Relaxed structures: Cmc21 ZrGeTe4(010) on Cmm2 V2MoO8(010)

1 cell of ZrGeTe4(010) on 3 of V2MoO8(010), with [100] along [001]; the film is strained by +0.1% and −1.2% in the plane and +0.7% along its normal. The learned potential PET-MAD placed the film on the substrate, for up to three pairs of terminations. DFT then relaxed up to 6 Å on each side of the interface, with the rest of the substrate held and the rest of the film rigid, and the same atoms of each slab alone.

The interface (6 Ge, 9 Mo, 72 O, 24 Te, 18 V and 6 Zr atoms), relaxed in r2SCAN+rVV10:
135
Lattice="0 3.9991 0 -10.9626 0 0 0 0 67.2" pbc="T T F"
O -9.259 3.449 7.161
O -5.604 3.449 7.161
O -1.95 3.449 7.161
O -7.374 1.367 7.328
O -3.72 1.367 7.328
O -0.066 1.367 7.328
V -10.895 3.779 7.565
V -7.241 3.779 7.565
V -3.586 3.779 7.565
O -7.309 3.598 9.3
O -3.655 3.598 9.3
O -0.001 3.598 9.3
O -7.394 1.61 11.171
O -3.74 1.61 11.171
O -0.086 1.61 11.171
O -9.191 3.528 11.178
O -5.537 3.528 11.178
O -1.883 3.528 11.178
Mo -7.438 3.913 11.17
Mo -3.784 3.913 11.17
Mo -0.129 3.913 11.17
O -7.308 3.604 13.036
O -3.654 3.604 13.036
O 0 3.604 13.036
O -7.308 1.577 14.761
O -3.654 1.577 14.761
O 0 1.577 14.761
V -7.308 3.973 14.769
V -3.654 3.973 14.769
V 0 3.973 14.769
O -9.136 3.65 15.171
O -5.481 3.65 15.171
O -1.827 3.65 15.171
O -7.308 3.65 16.748
O -3.654 3.65 16.748
O 0 3.65 16.748
V -9.136 3.973 17.15
V -5.481 3.973 17.15
V -1.827 3.973 17.15
O -9.136 1.577 17.158
O -5.481 1.577 17.158
O -1.827 1.577 17.158
O -9.136 3.604 18.882
O -5.481 3.604 18.882
O -1.827 3.604 18.882
O -9.136 1.603 20.759
O -5.481 1.603 20.759
O -1.827 1.603 20.759
O -7.308 3.535 20.759
O -3.654 3.535 20.759
O 0 3.535 20.759
Mo -9.136 3.897 20.759
Mo -5.481 3.897 20.759
Mo -1.827 3.897 20.759
O -9.136 3.604 22.635
O -5.481 3.604 22.635
O -1.827 3.604 22.635
O -9.136 1.577 24.36
O -5.481 1.577 24.36
O -1.827 1.577 24.36
V -9.136 3.973 24.368
V -5.481 3.973 24.368
V -1.827 3.973 24.368
O -7.308 3.65 24.77
O -3.654 3.65 24.77
O 0 3.65 24.77
O -9.136 3.65 26.347
O -5.481 3.65 26.347
O -1.827 3.65 26.347
V -7.308 3.973 26.749
V -3.654 3.973 26.749
V 0 3.973 26.749
O -7.308 1.577 26.757
O -3.654 1.577 26.757
O 0 1.577 26.757
O -7.308 3.604 28.481
O -3.654 3.604 28.481
O 0 3.604 28.481
O -10.871 1.609 30.34
O -9.079 3.524 30.299
Mo -10.814 3.906 30.304
Mo -3.523 3.87 30.322
O -7.192 1.569 30.374
O -3.557 1.573 30.379
O -5.395 3.487 30.396
O -1.765 3.516 30.402
Mo -7.163 3.864 30.387
O -10.88 3.618 32.211
O -7.383 3.571 32.218
O -3.652 3.556 32.296
O -7.895 1.523 33.857
V -7.835 3.922 33.949
V -3.331 3.88 33.94
V -0.026 3.955 33.886
O -0.089 1.551 33.977
O -3.545 1.482 34.093
O -1.729 3.553 34.447
O -9.463 3.559 34.656
O -6.637 3.557 35.102
Te -4.854 3.492 36.218
Te -7.547 1.494 37.821
Te -2.417 3.465 37.77
Zr -4.506 1.476 38.406
Te -10.768 1.48 39.598
Ge -7.879 3.49 39.596
Ge -2.365 1.468 40.352
Te -5.333 3.479 40.44
Zr -9.941 3.483 41.617
Te -1.988 3.467 42.122
Te -7.88 1.483 42.464
Te -10.273 1.49 43.804
Te -4.794 1.499 44.41
Te -2.4 1.469 45.75
Te -7.473 3.476 46.095
Zr -4.463 3.488 46.598
Te -10.773 3.478 47.76
Ge -7.85 1.469 47.853
Ge -2.37 3.455 48.55
Te -5.286 1.482 48.641
Zr -9.941 1.488 49.801
Te -1.988 1.467 50.305
Te -7.88 3.482 50.646
Te -10.273 3.49 51.987
Te -4.794 3.499 52.593
Te -2.4 3.469 53.933
Te -7.473 1.476 54.278
Zr -4.463 1.489 54.781
Te -10.783 1.485 55.923
Ge -7.856 3.478 56.02
Ge -2.373 1.478 56.719
Te -5.297 3.487 56.813
Zr -9.93 3.482 57.956
Te -2.013 3.477 58.48
Te -7.872 1.479 58.834
Te -10.308 1.484 60.083

The strained slab of Cmc21 ZrGeTe4(010) alone (6 Ge, 24 Te and 6 Zr atoms), relaxed in r2SCAN+rVV10:
36
Lattice="0 3.9991 0 -10.9626 0 0 0 0 38.4" pbc="T T F"
Te -4.801 3.461 7.279
Te -2.381 3.457 8.542
Te -7.472 1.462 8.887
Zr -4.433 1.459 9.434
Te -10.761 1.464 10.585
Ge -7.846 3.462 10.648
Ge -2.356 1.453 11.369
Te -5.293 3.461 11.462
Zr -9.92 3.466 12.615
Te -1.974 3.45 13.118
Te -7.866 1.466 13.46
Te -10.259 1.474 14.8
Te -4.78 1.483 15.407
Te -2.386 1.453 16.747
Te -7.459 3.459 17.091
Zr -4.449 3.472 17.594
Ge -7.835 1.452 18.849
Te -10.759 3.462 18.756
Ge -2.355 3.439 19.546
Te -5.271 1.465 19.637
Zr -9.926 1.471 20.798
Te -1.974 1.451 21.301
Te -7.866 3.466 21.643
Te -10.259 3.474 22.983
Te -4.78 3.482 23.59
Te -2.386 3.452 24.929
Te -7.459 1.46 25.274
Zr -4.449 1.472 25.777
Te -10.769 1.468 26.919
Ge -7.841 3.462 27.016
Ge -2.358 1.461 27.715
Te -5.283 3.47 27.81
Zr -9.915 3.465 28.953
Te -1.998 3.461 29.476
Te -7.857 1.462 29.831
Te -10.293 1.468 31.079
